Relaxed structures: Cc Ga2Se3(010) on F-43m GaSb(110)

2 cells of Ga2Se3(010) on 3 of GaSb(110), with [101] along [1-1-2]; the film is strained by −2.3% and −3.8% in the plane and +2.0% along its normal. The learned potential PET-MAD placed the film on the substrate, for up to three pairs of terminations. DFT then relaxed up to 6 Å on each side of the interface, with the rest of the substrate held and the rest of the film rigid, and the same atoms of each slab alone.

The interface (65 Ga, 33 Sb and 48 Se atoms), relaxed in r2SCAN+rVV10:
146
Lattice="4.3202 6.1097 0 -8.6404 6.1097 0 0 0 60.48" pbc="T T F"
Sb -2.166 1.736 7.216
Sb -6.486 7.846 7.216
Sb -2.166 7.846 7.216
Ga -0.007 0.458 7.996
Ga -4.328 6.568 7.996
Ga -0.007 6.568 7.996
Ga -2.155 3.026 9.554
Ga -6.476 9.136 9.554
Ga -2.156 9.136 9.554
Sb -4.317 4.568 9.682
Sb 0.003 4.568 9.682
Sb -4.317 10.677 9.682
Ga 0.003 0.015 11.825
Sb -2.157 1.552 11.789
Ga -4.317 6.124 11.825
Ga 0.003 6.124 11.825
Sb -6.477 7.662 11.789
Sb -2.157 7.662 11.789
Ga -2.16 3.055 13.971
Ga 2.16 3.055 13.971
Sb -4.32 4.582 13.971
Sb 0 4.582 13.971
Ga -2.16 9.165 13.971
Sb -4.32 10.692 13.971
Ga 0 0 16.131
Sb -2.16 1.527 16.131
Ga -4.32 6.11 16.131
Ga 0 6.11 16.131
Sb -6.48 7.637 16.131
Sb -2.16 7.637 16.131
Ga -2.16 3.055 18.291
Ga 2.16 3.055 18.291
Sb -4.32 4.582 18.291
Sb 0 4.582 18.291
Ga -2.16 9.165 18.291
Sb -4.32 10.692 18.291
Ga 0 0 20.451
Sb -2.16 1.527 20.451
Ga -4.32 6.11 20.451
Ga 0 6.11 20.451
Sb -6.48 7.637 20.451
Sb -2.16 7.637 20.451
Ga -2.16 3.055 22.611
Ga 2.16 3.055 22.611
Sb -4.32 4.582 22.611
Sb 0 4.582 22.611
Ga -2.16 9.165 22.611
Sb -4.32 10.692 22.611
Ga -4.318 6.151 24.725
Ga -8.629 6.121 24.753
Ga -0.017 6.072 24.792
Sb 2.151 7.599 24.764
Sb -6.476 7.673 24.813
Sb -2.152 7.651 24.772
Ga -2.21 3.127 26.827
Sb -4.349 4.591 26.823
Sb 0.004 4.512 26.941
Sb -4.292 10.729 26.905
Ga -2.163 9.116 26.973
Ga -6.414 9.147 27.055
Ga -0.278 6.236 28.917
Sb 2.023 7.549 28.889
Ga -3.936 5.996 29
Ga 4.18 6.076 29.129
Sb -6.298 7.316 29.055
Sb -2.195 7.955 29.296
Se -0.599 4.707 30.919
Ga -3.135 4.679 30.964
Ga -4.742 10.837 31.113
Se 1.081 8.31 31.246
Se -5.502 8.516 31.317
Se -6.752 5.12 31.479
Se 0.371 2.037 33.146
Ga 0.423 4.462 33.113
Ga -4.146 7.519 33.182
Se -1.728 8.06 33.191
Ga -1.982 1.536 33.254
Se 2.67 5.263 33.251
Se -3.661 5.169 33.368
Ga -5.926 4.334 33.462
Se -0.797 5.019 35.21
Ga -7.122 7.484 35.225
Se -4.996 8.417 35.178
Se -2.874 2.323 35.266
Ga -0.642 7.418 35.267
Se -3.009 11.162 35.305
Se 0.198 2.002 37.187
Ga -6.02 4.406 37.233
Ga 0.461 4.406 37.233
Se -3.863 5.253 37.209
Se 2.617 5.253 37.209
Se -1.962 8.112 37.187
Se -2.806 1.997 39.111
Se -4.966 8.106 39.111
Ga -2.971 4.4 39.193
Ga -7.292 7.454 39.239
Ga -0.812 7.454 39.239
Ga -5.131 10.51 39.193
Se -7.123 5.051 39.325
Se -0.643 5.051 39.325
Ga -1.7 1.353 41.199
Se 0.458 2.197 41.224
Se -4.121 5.057 41.245
Se 2.359 5.057 41.245
Ga -3.861 7.462 41.199
Se -1.702 8.306 41.224
Se -5.203 8.112 43.135
Se 1.278 8.112 43.135
Ga -2.78 4.406 43.18
Se -7.103 5.253 43.156
Se -0.623 5.253 43.156
Ga -4.94 10.516 43.18
Se 0.435 1.997 45.058
Ga -6.211 4.4 45.14
Ga 0.269 4.4 45.14
Se -1.726 8.106 45.058
Ga -1.892 1.344 45.186
Ga -4.052 7.454 45.186
Se -3.883 5.051 45.272
Se 2.598 5.051 45.272
Ga -7.101 7.462 47.147
Ga -0.62 7.462 47.147
Se -2.782 2.196 47.171
Se -0.881 5.057 47.192
Se -4.942 8.306 47.171
Se -3.041 11.167 47.192
Se 0.199 2.007 49.079
Ga -6.022 4.423 49.142
Ga 0.458 4.423 49.142
Se -3.849 5.224 49.103
Se 2.632 5.224 49.103
Se -1.961 8.117 49.079
Se -2.805 2.008 50.882
Se -4.965 8.118 50.882
Ga -7.258 7.433 51.111
Ga -0.777 7.433 51.111
Ga -3.033 4.414 51.153
Se -0.661 5.039 51.22
Ga -5.193 10.524 51.153
Se -2.822 11.148 51.22
Ga -3.659 7.149 52.647
Ga 2.821 7.149 52.647
Se 0.445 2.193 53.1
Se -1.715 8.303 53.1
Se -3.987 4.966 53.263
Se 2.493 4.966 53.263

The strained slab of Cc Ga2Se3(010) alone (32 Ga and 48 Se atoms), relaxed in r2SCAN+rVV10:
80
Lattice="4.3202 6.1097 0 -8.6404 6.1097 0 0 0 35.84" pbc="T T F"
Se -5.084 8.018 6.848
Se 1.396 8.018 6.848
Se -7.102 5.254 7
Se -0.622 5.254 7
Ga -2.568 4.096 7.437
Ga -4.728 10.206 7.437
Se 0.429 1.98 8.884
Se -1.731 8.09 8.884
Ga -6.171 4.374 8.996
Ga 0.309 4.374 8.996
Ga -4.105 7.48 8.958
Ga 2.375 7.48 8.958
Se -3.878 5.073 9.201
Se 2.602 5.073 9.201
Se -2.767 2.183 11.004
Se -0.876 5.059 11.024
Ga -7.098 7.477 10.973
Ga -0.617 7.477 10.973
Se -4.928 8.293 11.004
Se -3.036 11.168 11.024
Se 0.204 2.002 12.918
Se -3.857 5.253 12.939
Se 2.624 5.253 12.939
Se -1.956 8.112 12.918
Ga -6.013 4.406 12.963
Ga 0.467 4.406 12.963
Se -2.8 1.997 14.841
Se -4.96 8.107 14.841
Ga -2.965 4.4 14.924
Ga -5.125 10.51 14.924
Ga -7.286 7.454 14.969
Ga -0.806 7.454 14.969
Se -7.117 5.051 15.055
Se -0.636 5.051 15.055
Ga -1.694 1.353 16.93
Ga -3.854 7.462 16.93
Se 0.464 2.197 16.955
Se -4.115 5.058 16.975
Se 2.365 5.058 16.975
Se -1.696 8.306 16.955
Ga -2.773 4.406 18.91
Se -7.097 5.253 18.886
Se -0.617 5.253 18.886
Se -5.196 8.112 18.865
Se 1.284 8.112 18.865
Ga -4.934 10.516 18.91
Se 0.441 1.997 20.788
Se -1.719 8.107 20.788
Ga -1.886 1.344 20.916
Ga -6.205 4.4 20.871
Ga 0.276 4.4 20.871
Ga -4.046 7.454 20.916
Se -3.877 5.051 21.002
Se 2.604 5.051 21.002
Se -2.776 2.197 22.902
Se -0.875 5.058 22.922
Ga -7.095 7.462 22.877
Ga -0.614 7.462 22.877
Se -4.936 8.306 22.902
Se -3.035 11.167 22.922
Se 0.206 2.007 24.809
Se -3.843 5.224 24.833
Se 2.638 5.224 24.833
Se -1.955 8.117 24.809
Ga -6.016 4.423 24.873
Ga 0.464 4.423 24.873
Se -2.798 2.009 26.613
Se -4.958 8.118 26.613
Ga -7.252 7.433 26.841
Ga -0.771 7.433 26.841
Ga -3.027 4.414 26.883
Ga -5.187 10.524 26.883
Se -0.655 5.039 26.951
Se -2.815 11.148 26.951
Ga -3.653 7.149 28.378
Ga 2.827 7.149 28.378
Se 0.451 2.193 28.83
Se -1.709 8.303 28.83
Se -3.981 4.966 28.993
Se 2.499 4.966 28.993
